Relaxed structures from a DFT study of the bcc W(110) / 3.5 S atoms per nm² / bcc W(110) junction

They can include metastable forms and reference structures, such as a clean host or a free molecule. Learned potentials proposed many of the starting structures, and made any amorphous part.

The stack (2 S and 79 W atoms), relaxed in r2SCAN under constraints:
81
Lattice="7.7624 0 0 2.5875 7.3185 0 0 0 34" pbc="T T F"
W 3.881 0 6.5
W 1.294 0.915 6.5
W 6.469 1.83 6.5
W 3.881 2.744 6.5
W 1.294 3.659 6.5
W 6.469 4.574 6.5
W 3.881 5.489 6.5
W 9.056 6.404 6.5
W 0 0 8.741
W 5.175 0.915 8.741
W 2.587 1.83 8.741
W 7.762 2.744 8.741
W 5.175 3.659 8.741
W 2.587 4.574 8.741
W 7.762 5.489 8.741
W 5.175 6.404 8.741
W 1.294 0.907 10.989
W 6.471 1.827 10.992
W 3.882 2.74 10.986
W 9.047 3.651 10.978
W 6.472 4.57 10.988
W 3.891 5.493 10.979
W 9.048 6.412 10.976
W 6.468 7.314 10.993
W 2.517 4.671 13.115
W 5.208 0.863 13.22
W 2.585 1.778 13.24
W 5.219 3.639 13.24
W 0.009 0.002 13.251
W 7.771 2.731 13.251
W 7.752 5.476 13.252
W 5.181 6.388 13.253
S 3.468 3.321 14.758
W 1.281 0.845 15.539
W 6.521 1.782 15.517
W 6.532 4.557 15.541
W 9.082 6.359 15.539
W 6.487 7.246 15.517
W 1.29 3.612 15.566
W 3.919 5.473 15.565
S 4.341 2.086 16.318
W 2.595 1.76 17.835
W 7.803 2.667 17.824
W 5.228 3.622 17.836
W 7.805 5.396 17.824
W 5.223 6.333 17.822
W 2.65 7.241 17.824
W 2.607 4.537 17.855
W 5.296 0.731 17.956
W 1.341 0.829 20.09
W 6.53 1.747 20.102
W 3.932 2.659 20.091
W 1.343 3.573 20.086
W 6.52 4.492 20.09
W 3.932 5.404 20.085
W 9.116 6.306 20.102
W 6.512 7.224 20.1
W 5.228 0.824 22.334
W 2.639 1.742 22.331
W 7.816 2.657 22.332
W 5.226 3.57 22.332
W 2.641 4.481 22.329
W 7.815 5.398 22.332
W 5.224 6.313 22.332
W 2.64 7.227 22.333
W 1.345 0.823 24.578
W 6.52 1.738 24.578
W 3.933 2.653 24.578
W 1.345 3.568 24.578
W 6.52 4.482 24.578
W 3.933 5.397 24.578
W 9.107 6.312 24.578
W 6.52 7.227 24.578
W 5.226 0.823 26.818
W 2.639 1.738 26.818
W 7.814 2.653 26.818
W 5.226 3.568 26.818
W 2.639 4.482 26.818
W 7.814 5.397 26.818
W 5.226 6.312 26.818
W 2.639 7.227 26.818

The stack (2 S and 79 W atoms), relaxed in r2SCAN under constraints:
81
Lattice="7.7624 0 0 2.5875 7.3185 0 0 0 34" pbc="T T F"
W 3.881 0 6.5
W 1.294 0.915 6.5
W 6.469 1.83 6.5
W 3.881 2.744 6.5
W 1.294 3.659 6.5
W 6.469 4.574 6.5
W 3.881 5.489 6.5
W 9.056 6.404 6.5
W 0 0 8.741
W 5.175 0.915 8.741
W 2.587 1.83 8.741
W 7.762 2.744 8.741
W 5.175 3.659 8.741
W 2.587 4.574 8.741
W 7.762 5.489 8.741
W 5.175 6.404 8.741
W 3.884 0.001 10.985
W 1.294 0.915 10.978
W 6.466 1.829 10.985
W 3.879 2.742 10.986
W 1.296 3.662 10.985
W 6.469 4.574 10.986
W 3.88 5.486 10.984
W 9.059 6.406 10.986
W 0.007 0.005 13.218
W 5.175 0.915 13.239
W 2.581 1.825 13.218
W 7.784 2.715 13.204
W 5.178 3.662 13.21
W 2.588 4.574 13.237
W 7.76 5.487 13.21
W 5.154 6.434 13.203
W 3.849 0.01 15.517
W 1.295 0.915 15.517
W 6.502 1.819 15.517
W 3.722 2.628 15.519
W 1.296 3.626 15.517
S 5.6 3.961 15.516
S 7.339 5.187 15.516
W 3.881 5.522 15.516
W 9.218 6.52 15.518
W 0.01 0.006 17.809
W 5.176 0.915 17.788
W 2.58 1.824 17.81
W 7.783 2.717 17.821
W 5.176 3.659 17.817
W 2.589 4.574 17.789
W 7.764 5.489 17.817
W 5.157 6.431 17.82
W 3.885 0.002 20.045
W 6.468 1.829 20.045
W 3.881 2.743 20.045
W 1.297 3.661 20.046
W 6.47 4.575 20.044
W 3.881 5.488 20.046
W 9.06 6.406 20.045
W 1.295 0.915 20.053
W 0.003 0.001 22.282
W 5.177 0.915 22.282
W 2.589 1.83 22.282
W 7.764 2.747 22.285
W 5.178 3.661 22.282
W 2.589 4.575 22.281
W 7.763 5.489 22.282
W 5.178 6.403 22.285
W 3.883 0.001 24.529
W 1.296 0.916 24.529
W 6.471 1.83 24.529
W 3.883 2.745 24.529
W 1.296 3.66 24.529
W 6.471 4.575 24.529
W 3.883 5.49 24.529
W 9.058 6.404 24.529
W 0.002 0.001 26.77
W 5.177 0.916 26.77
W 2.59 1.83 26.77
W 7.765 2.745 26.77
W 5.177 3.66 26.77
W 2.59 4.575 26.77
W 7.765 5.49 26.77
W 5.177 6.404 26.77

The stack (2 S and 78 W atoms), relaxed in r2SCAN under constraints:
80
Lattice="7.7624 0 0 2.5875 7.3185 0 0 0 34" pbc="T T F"
W 3.881 0 6.5
W 1.294 0.915 6.5
W 6.469 1.83 6.5
W 3.881 2.744 6.5
W 1.294 3.659 6.5
W 6.469 4.574 6.5
W 3.881 5.489 6.5
W 9.056 6.404 6.5
W 0 0 8.741
W 5.175 0.915 8.741
W 2.587 1.83 8.741
W 7.762 2.744 8.741
W 5.175 3.659 8.741
W 2.587 4.574 8.741
W 7.762 5.489 8.741
W 5.175 6.404 8.741
W 3.878 0.002 10.995
W 1.3 0.92 10.989
W 6.476 1.835 10.984
W 3.885 2.741 10.973
W 1.308 3.666 10.998
W 6.473 4.58 10.98
W 3.887 5.493 10.992
W 9.058 6.409 10.976
W 7.737 0.003 13.204
W 5.175 0.92 13.202
W 2.58 1.829 13.246
W 7.768 2.762 13.212
W 5.166 3.628 13.201
W 2.592 4.575 13.216
W 7.756 5.488 13.225
W 5.167 6.395 13.236
W 6.509 1.885 15.445
W 9.055 6.421 15.419
W 3.967 0.067 15.477
W 1.298 0.966 15.451
W 3.926 2.761 15.472
W 1.34 3.677 15.466
W 6.46 4.585 15.451
S 4.391 5.918 15.565
S 9.931 6.909 17.606
W 5.275 0.923 17.72
W 2.632 1.831 17.705
W 7.809 2.748 17.699
W 5.226 3.624 17.726
W 2.674 4.542 17.72
W 7.768 5.441 17.694
W 5.266 6.406 17.752
W 3.979 0.021 19.946
W 1.392 3.68 19.925
W 9.155 6.432 19.935
W 1.38 0.933 19.954
W 6.569 1.881 19.97
W 3.967 2.746 19.959
W 6.559 4.589 19.969
W 3.998 5.506 19.967
W 0.086 0.015 22.179
W 5.261 0.928 22.19
W 2.664 1.842 22.173
W 7.849 2.767 22.197
W 5.258 3.673 22.187
W 2.672 4.588 22.182
W 7.857 5.506 22.176
W 5.264 6.417 22.194
W 3.973 0.019 24.429
W 1.385 0.933 24.429
W 6.56 1.848 24.429
W 3.973 2.763 24.429
W 1.385 3.678 24.429
W 6.56 4.593 24.429
W 3.973 5.507 24.429
W 9.148 6.422 24.429
W 0.092 0.019 26.67
W 5.267 0.933 26.67
W 2.679 1.848 26.67
W 7.854 2.763 26.67
W 5.266 3.678 26.67
W 2.679 4.593 26.67
W 7.854 5.507 26.67
W 5.266 6.422 26.67

The stack (2 S and 78 W atoms), relaxed in r2SCAN under constraints:
80
Lattice="7.7624 0 0 2.5875 7.3185 0 0 0 34" pbc="T T F"
W 3.881 0 6.5
W 1.294 0.915 6.5
W 6.469 1.83 6.5
W 3.881 2.744 6.5
W 1.294 3.659 6.5
W 6.469 4.574 6.5
W 3.881 5.489 6.5
W 9.056 6.404 6.5
W 0 0 8.741
W 5.175 0.915 8.741
W 2.587 1.83 8.741
W 7.762 2.744 8.741
W 5.175 3.659 8.741
W 2.587 4.574 8.741
W 7.762 5.489 8.741
W 5.175 6.404 8.741
W 3.883 0.006 10.983
W 1.29 0.923 10.983
W 6.458 1.826 10.992
W 3.883 2.754 10.994
W 1.295 3.646 10.983
W 6.463 4.575 10.978
W 3.881 5.481 10.991
W 9.062 6.4 10.974
W 7.802 5.462 13.134
W 0.008 0.014 13.235
W 5.162 0.906 13.196
W 2.557 1.839 13.21
W 7.764 2.724 13.228
W 2.58 4.583 13.223
W 5.151 6.428 13.193
W 5.208 3.683 13.284
S 4.72 0.627 15.495
W 1.359 0.864 15.49
W 3.791 2.764 15.491
S 6.477 3.393 15.489
W 8.973 3.675 15.489
W 3.788 5.48 15.487
W 6.427 5.778 15.483
W 9.117 6.456 15.492
W 0.011 0.02 17.736
W 7.766 2.729 17.742
W 5.211 3.685 17.688
W 5.168 0.915 17.785
W 2.561 1.841 17.762
W 2.583 4.586 17.75
W 7.806 5.468 17.837
W 5.158 6.429 17.774
W 3.888 0.012 19.994
W 1.295 0.927 19.994
W 6.464 1.831 19.987
W 3.887 2.76 19.984
W 1.301 3.65 19.995
W 6.467 4.579 19.998
W 3.886 5.488 19.985
W 9.066 6.403 20.004
W 0.008 0.006 22.229
W 5.182 0.922 22.226
W 2.596 1.833 22.227
W 7.769 2.752 22.228
W 5.179 3.665 22.226
W 2.593 4.58 22.23
W 7.766 5.494 22.227
W 5.179 6.411 22.231
W 3.887 0.006 24.475
W 1.299 0.921 24.475
W 6.474 1.835 24.475
W 3.887 2.75 24.475
W 1.299 3.665 24.475
W 6.474 4.58 24.475
W 3.887 5.495 24.475
W 9.061 6.409 24.475
W 0.005 0.006 26.715
W 5.18 0.921 26.715
W 2.593 1.835 26.715
W 7.768 2.75 26.715
W 5.18 3.665 26.715
W 2.593 4.58 26.715
W 7.768 5.495 26.715
W 5.18 6.409 26.715

The stack (2 S and 79 W atoms), relaxed in r2SCAN under constraints:
81
Lattice="7.7624 0 0 2.5875 7.3185 0 0 0 34" pbc="T T F"
W 3.881 0 6.5
W 1.294 0.915 6.5
W 6.469 1.83 6.5
W 3.881 2.744 6.5
W 1.294 3.659 6.5
W 6.469 4.574 6.5
W 3.881 5.489 6.5
W 9.056 6.404 6.5
W 0 0 8.741
W 5.175 0.915 8.741
W 2.587 1.83 8.741
W 7.762 2.744 8.741
W 5.175 3.659 8.741
W 2.587 4.574 8.741
W 7.762 5.489 8.741
W 5.175 6.404 8.741
W 3.88 0.001 10.991
W 1.285 0.914 10.984
W 6.468 1.822 10.985
W 3.891 2.758 10.963
W 9.054 3.661 10.989
W 6.472 4.569 10.983
W 3.871 5.49 10.986
W 9.055 6.405 11.002
W 5.167 0.911 13.241
W 2.62 1.882 13.174
W 7.713 2.782 13.229
W 5.166 3.649 13.22
W 7.76 5.483 13.248
W 5.206 6.32 13.177
W 7.747 0.005 13.263
W 2.565 4.566 13.255
S 1.721 0.611 14.788
W 6.378 1.877 15.479
W 3.878 2.774 15.542
W 9.026 3.583 15.53
W 6.437 4.565 15.527
W 3.874 5.435 15.485
W 8.958 6.313 15.53
W 6.461 7.312 15.546
W 0.531 0.576 16.668
W 5.218 0.888 17.808
W 2.664 1.865 17.809
W 5.154 3.656 17.813
W 2.556 4.551 17.794
W 7.697 5.471 17.796
W 7.709 2.816 17.86
W 5.188 6.363 17.855
S 2.693 6.788 18.552
W 1.256 0.904 20.076
W 6.41 1.859 20.111
W 3.849 2.715 20.092
W 9.023 3.636 20.096
W 6.442 4.55 20.119
W 6.444 7.306 20.086
W 3.91 5.402 20.161
W 8.956 6.362 20.163
W 5.134 0.888 22.35
W 2.547 1.803 22.336
W 2.547 4.546 22.347
W 7.73 2.713 22.353
W 5.14 3.626 22.356
W 7.708 5.454 22.376
W 5.138 6.384 22.353
W 10.314 7.296 22.355
W 1.254 0.886 24.598
W 6.429 1.801 24.598
W 3.842 2.716 24.598
W 9.017 3.63 24.598
W 6.429 4.545 24.598
W 3.842 5.46 24.598
W 9.017 6.375 24.598
W 6.429 7.29 24.598
W 5.136 0.886 26.838
W 2.548 1.801 26.838
W 7.723 2.716 26.838
W 5.136 3.63 26.838
W 2.548 4.545 26.838
W 7.723 5.46 26.838
W 5.136 6.375 26.838
W 10.31 7.29 26.838

One of the parted halves (1 S and 40 W atoms), relaxed in r2SCAN with the first 16 atoms held:
41
Lattice="7.7624 0 0 2.5875 7.3185 0 0 0 34" pbc="T T F"
W 1.345 0.823 24.578
W 6.52 1.738 24.578
W 3.933 2.653 24.578
W 1.345 3.568 24.578
W 6.52 4.482 24.578
W 3.933 5.397 24.578
W 9.107 6.312 24.578
W 6.52 7.227 24.578
W 5.226 0.823 26.818
W 2.639 1.738 26.818
W 7.814 2.653 26.818
W 5.226 3.568 26.818
W 2.639 4.482 26.818
W 7.814 5.397 26.818
W 5.226 6.312 26.818
W 2.639 7.227 26.818
S 6.63 7.072 16.188
W 5.285 0.876 17.897
W 2.635 1.747 17.872
W 7.812 2.656 17.944
W 5.229 3.567 17.944
W 2.636 4.485 17.944
W 7.808 5.401 17.856
W 5.157 6.274 17.897
W 2.638 7.224 17.941
W 1.356 0.815 20.074
W 6.538 1.752 20.121
W 3.937 2.639 20.075
W 1.345 3.567 20.075
W 6.515 4.496 20.077
W 3.912 5.385 20.121
W 9.096 6.321 20.077
W 6.521 7.224 20.08
W 5.226 0.823 22.332
W 2.64 1.736 22.33
W 7.816 2.653 22.33
W 5.227 3.567 22.343
W 2.637 4.481 22.33
W 7.814 5.397 22.331
W 5.226 6.311 22.331
W 2.639 7.226 22.344

One of the parted halves (1 S and 32 W atoms), relaxed in r2SCAN with the first 16 atoms held:
33
Lattice="7.7624 0 0 2.5875 7.3185 0 0 0 34" pbc="T T F"
W 3.881 0 6.5
W 1.294 0.915 6.5
W 6.469 1.83 6.5
W 3.881 2.744 6.5
W 1.294 3.659 6.5
W 6.469 4.574 6.5
W 3.881 5.489 6.5
W 9.056 6.404 6.5
W 0 0 8.741
W 5.175 0.915 8.741
W 2.587 1.83 8.741
W 7.762 2.744 8.741
W 5.175 3.659 8.741
W 2.587 4.574 8.741
W 7.762 5.489 8.741
W 5.175 6.404 8.741
W 3.877 0.013 11.005
W 1.274 0.902 10.961
W 6.457 1.837 11.006
W 3.881 2.744 10.998
W 1.305 3.652 11.006
W 6.489 4.587 10.961
W 3.885 5.476 11.005
W 9.056 6.404 11.003
W 7.759 -0.001 13.136
W 7.762 2.745 13.142
W 7.766 5.489 13.136
W 5.175 6.404 13.137
W 5.167 0.921 13.22
W 2.52 1.781 13.176
W 5.243 3.708 13.176
W 2.596 4.568 13.221
S 3.876 2.752 14.886

One of the parted halves (2 S and 39 W atoms), relaxed in r2SCAN with the first 16 atoms held:
41
Lattice="7.7624 0 0 2.5875 7.3185 0 0 0 34" pbc="T T F"
W 3.881 0 6.5
W 1.294 0.915 6.5
W 6.469 1.83 6.5
W 3.881 2.744 6.5
W 1.294 3.659 6.5
W 6.469 4.574 6.5
W 3.881 5.489 6.5
W 9.056 6.404 6.5
W 0 0 8.741
W 5.175 0.915 8.741
W 2.587 1.83 8.741
W 7.762 2.744 8.741
W 5.175 3.659 8.741
W 2.587 4.574 8.741
W 7.762 5.489 8.741
W 5.175 6.404 8.741
W 1.301 0.92 10.978
W 6.472 1.826 10.987
W 3.881 2.744 10.992
W 9.053 3.663 10.987
W 6.461 4.569 10.978
W 3.879 5.493 10.987
W 9.056 6.404 10.981
W 6.471 7.315 10.987
W 2.588 1.829 13.241
W 7.762 2.745 13.175
W 5.175 3.66 13.241
W 7.769 5.495 13.234
W 5.175 6.404 13.175
W 10.343 7.313 13.234
W 5.161 0.935 13.251
W 2.602 4.554 13.251
W 1.248 0.88 15.315
W 6.515 4.609 15.314
W 6.501 1.894 15.418
W 9.023 3.595 15.418
W 3.949 5.501 15.422
W 6.4 7.307 15.422
W 9.056 6.404 15.471
S 5.37 0.643 17.108
S 2.391 4.846 17.107

One of the parted halves (40 W atoms), relaxed in r2SCAN with the first 16 atoms held:
40
Lattice="7.7624 0 0 2.5875 7.3185 0 0 0 34" pbc="T T F"
W 1.345 0.823 24.578
W 6.52 1.738 24.578
W 3.933 2.653 24.578
W 1.345 3.568 24.578
W 6.52 4.482 24.578
W 3.933 5.397 24.578
W 9.107 6.312 24.578
W 6.52 7.227 24.578
W 5.226 0.823 26.818
W 2.639 1.738 26.818
W 7.814 2.653 26.818
W 5.226 3.568 26.818
W 2.639 4.482 26.818
W 7.814 5.397 26.818
W 5.226 6.312 26.818
W 2.639 7.227 26.818
W 5.226 0.823 17.927
W 2.639 1.738 17.926
W 7.813 2.653 17.926
W 5.226 3.568 17.926
W 2.639 4.482 17.927
W 7.813 5.397 17.927
W 5.226 6.312 17.926
W 2.638 7.227 17.926
W 1.345 0.823 20.087
W 6.52 1.738 20.087
W 3.933 2.653 20.087
W 1.345 3.568 20.087
W 6.52 4.482 20.087
W 3.932 5.397 20.087
W 9.107 6.312 20.087
W 6.52 7.227 20.087
W 5.226 0.823 22.334
W 2.639 1.738 22.334
W 7.814 2.653 22.334
W 5.226 3.568 22.334
W 2.639 4.482 22.334
W 7.814 5.397 22.334
W 5.226 6.312 22.334
W 2.639 7.227 22.334

One of the parted halves (1 S and 39 W atoms), relaxed in r2SCAN with the first 16 atoms held:
40
Lattice="7.7624 0 0 2.5875 7.3185 0 0 0 34" pbc="T T F"
W 3.881 0 6.5
W 1.294 0.915 6.5
W 6.469 1.83 6.5
W 3.881 2.744 6.5
W 1.294 3.659 6.5
W 6.469 4.574 6.5
W 3.881 5.489 6.5
W 9.056 6.404 6.5
W 0 0 8.741
W 5.175 0.915 8.741
W 2.587 1.83 8.741
W 7.762 2.744 8.741
W 5.175 3.659 8.741
W 2.587 4.574 8.741
W 7.762 5.489 8.741
W 5.175 6.404 8.741
W 1.299 0.92 10.984
W 6.47 1.826 10.981
W 3.883 2.741 10.988
W 9.053 3.662 10.984
W 6.461 4.57 10.984
W 3.88 5.493 10.984
W 9.055 6.404 10.978
W 6.471 7.316 10.982
W 7.751 0.01 13.223
W 5.162 0.932 13.246
W 2.599 1.819 13.245
W 7.77 2.756 13.205
W 5.179 3.645 13.243
W 2.605 4.55 13.228
W 7.756 5.504 13.224
W 5.161 6.4 13.205
W 1.252 0.876 15.33
W 9.009 3.636 15.326
W 6.518 4.601 15.331
W 3.915 5.526 15.328
W 6.49 1.88 15.42
W 9.088 6.359 15.424
W 6.416 7.312 15.425
S 5.442 0.54 17.108

One of the parted halves (1 S and 40 W atoms), relaxed in r2SCAN with the first 16 atoms held:
41
Lattice="7.7624 0 0 2.5875 7.3185 0 0 0 34" pbc="T T F"
W 1.345 0.823 24.578
W 6.52 1.738 24.578
W 3.933 2.653 24.578
W 1.345 3.568 24.578
W 6.52 4.482 24.578
W 3.933 5.397 24.578
W 9.107 6.312 24.578
W 6.52 7.227 24.578
W 5.226 0.823 26.818
W 2.639 1.738 26.818
W 7.814 2.653 26.818
W 5.226 3.568 26.818
W 2.639 4.482 26.818
W 7.814 5.397 26.818
W 5.226 6.312 26.818
W 2.639 7.227 26.818
S 1.478 0.638 16.186
W 5.226 0.822 17.94
W 2.694 1.791 17.895
W 7.807 2.666 17.874
W 5.223 3.572 17.943
W 2.642 4.482 17.944
W 7.811 5.401 17.943
W 5.221 6.315 17.856
W 2.571 7.193 17.896
W 1.346 0.821 20.079
W 6.53 1.731 20.073
W 3.95 2.667 20.12
W 1.349 3.555 20.075
W 6.52 4.482 20.076
W 3.927 5.411 20.077
W 9.087 6.302 20.12
W 6.509 7.236 20.077
W 5.226 0.823 22.344
W 2.638 1.738 22.332
W 7.814 2.652 22.33
W 5.228 3.567 22.329
W 2.639 4.483 22.343
W 7.812 5.396 22.33
W 5.226 6.312 22.331
W 2.639 7.227 22.331

One of the parted halves (1 S and 32 W atoms), relaxed in r2SCAN with the first 16 atoms held:
33
Lattice="7.7624 0 0 2.5875 7.3185 0 0 0 34" pbc="T T F"
W 3.881 0 6.5
W 1.294 0.915 6.5
W 6.469 1.83 6.5
W 3.881 2.744 6.5
W 1.294 3.659 6.5
W 6.469 4.574 6.5
W 3.881 5.489 6.5
W 9.056 6.404 6.5
W 0 0 8.741
W 5.175 0.915 8.741
W 2.587 1.83 8.741
W 7.762 2.744 8.741
W 5.175 3.659 8.741
W 2.587 4.574 8.741
W 7.762 5.489 8.741
W 5.175 6.404 8.741
W 3.881 0 10.998
W 1.305 0.907 11.006
W 6.488 1.842 10.96
W 3.885 2.732 11.005
W 1.293 3.659 11.003
W 6.464 4.587 11.005
W 3.861 5.476 10.961
W 9.044 6.411 11.005
W 7.761 0 13.142
W 7.766 2.745 13.136
W 5.174 3.66 13.136
W 2.583 4.573 13.136
W 5.243 0.963 13.176
W 2.596 1.823 13.221
W 7.754 5.494 13.22
W 5.107 6.354 13.176
S 3.871 0.014 14.886

One of the parted halves (1 S and 47 W atoms), relaxed in r2SCAN with the first 16 atoms held:
48
Lattice="7.7624 0 0 2.5875 7.3185 0 0 0 34" pbc="T T F"
W 1.345 0.823 24.578
W 6.52 1.738 24.578
W 3.933 2.653 24.578
W 1.345 3.568 24.578
W 6.52 4.482 24.578
W 3.933 5.397 24.578
W 9.107 6.312 24.578
W 6.52 7.227 24.578
W 5.226 0.823 26.818
W 2.639 1.738 26.818
W 7.814 2.653 26.818
W 5.226 3.568 26.818
W 2.639 4.482 26.818
W 7.814 5.397 26.818
W 5.226 6.312 26.818
W 2.639 7.227 26.818
S 5.489 0.455 13.967
W 1.302 0.78 15.746
W 6.545 1.787 15.658
W 6.571 4.511 15.745
W 3.964 5.429 15.748
W 9.138 6.272 15.655
W 6.47 7.216 15.654
W 1.303 3.542 15.75
W 5.214 0.84 17.829
W 2.65 1.726 17.824
W 5.232 3.553 17.826
W 2.658 4.456 17.847
W 7.822 2.663 17.87
W 7.808 5.41 17.85
W 5.214 6.307 17.871
W 2.629 7.235 17.851
W 1.351 0.828 20.095
W 6.521 1.733 20.096
W 3.934 2.649 20.089
W 1.344 3.568 20.094
W 6.513 4.477 20.095
W 3.932 5.399 20.094
W 9.108 6.311 20.102
W 6.523 7.224 20.096
W 5.225 0.824 22.338
W 2.639 1.738 22.327
W 7.813 2.652 22.331
W 5.225 3.568 22.327
W 2.641 4.48 22.342
W 7.816 5.397 22.331
W 5.227 6.312 22.331
W 2.638 7.225 22.332
